Computed properties of Be2Cu4SnGeS8 (C2)

This crystal was modelled from BeCu2GeTe4 (I-4; itself a constructed crystal) by replacing Te by S, then replacing 50% of the Ge by Sn in an ordered pattern.

How was it computed?
The geometry is from r2SCAN (VASP, 500 eV cutoff) under symmetry constraints. Single-point runs followed with the hybrid HSE06 (VASP).

Computing times, on virtual CPUs of a shared Intel Xeon server
Method | k-points | One run
r2SCAN (VASP) | 4×4×4 | not given
MS2 (GPAW) | 4×4×4 | 4 min on 6 CPUs
mTASK (VASP) | 4×4×4 | not given
SCAN0 (VASP) | 3×3×2 | not given
HSE06 (VASP) | 3×3×2 | not given
One run is the wall time to compute the 16-atom cell from scratch, at fixed geometry with those k-points, plus any analysis of its bands, orbitals and charges, which differs between methods.

The formation energy's elemental references include the S8 molecule. Optical values are for the mean permittivity over polarisations, from direct transitions, broadened by 0.1 eV or more, and lack excitons, local fields and phonons. They have a k-mesh of their own (6×6×6), which can leave them a few per cent off. For HSE06 they come from the transitions of r2SCAN, all moved by the difference between the direct gaps, which can jump by a few tenths of an eV where that gap changes its k-point or its bands. The onset of absorption is not the band gap. In tests on known crystals, it was typically 23% too low in PBEsol and 8% too low in r2SCAN, but 9% too high with the hybrid HSE06.

Where are the atoms?
The crystal is monoclinic, C2 (No. 5), with a = 7.433 Å, b = 10.275 Å, c = 7.438 Å, β = 90.0°. Its sites are Be 4c (0.253, 1/4, 0.744); Cu 4c (0.246, 0.2496, 0.253), 2b (0, 0.0029, 1/2), 2a (0, 0.4977, 0); Sn 2a (0, 0.0005, 0); Ge 2b (0, 0.4991, 1/2); S 4c (0.253, 0.1279, 0.512), 4c (0.239, 0.6397, 0.016), 4c (0.013, 0.8634, 0.263), 4c (0.015, 0.3693, 0.746).

What is known of its stability?
At 0 K, the machine-learned potential PET-MAD-S 1.6 finds no imaginary vibration in a supercell of 64 atoms. Its r2SCAN energy of mixing from BeCu2GeS4 and BeCu2SnS4 in the I-4 structure is +5 meV/atom.

What does the calculation predict?
Property | Method and value
Band gap (eV) | r2SCAN gives 1.14, HSE06 gives 2.03
Formation energy (eV/atom) | r2SCAN gives −0.628
Volume per atom (Å³) | r2SCAN gives 17.75
Onset of strong absorption (10 per μm), in eV | r2SCAN gives 1.82, HSE06 gives 2.62

In r2SCAN the gap is direct in this ordered cell; the valence edge is mainly Cu d and S p. SCAN0 typically makes a semiconductor's gap 0.7 eV too wide. The hybrid SCAN0 in the program VASP disagrees on the band gap, giving 2.86 eV.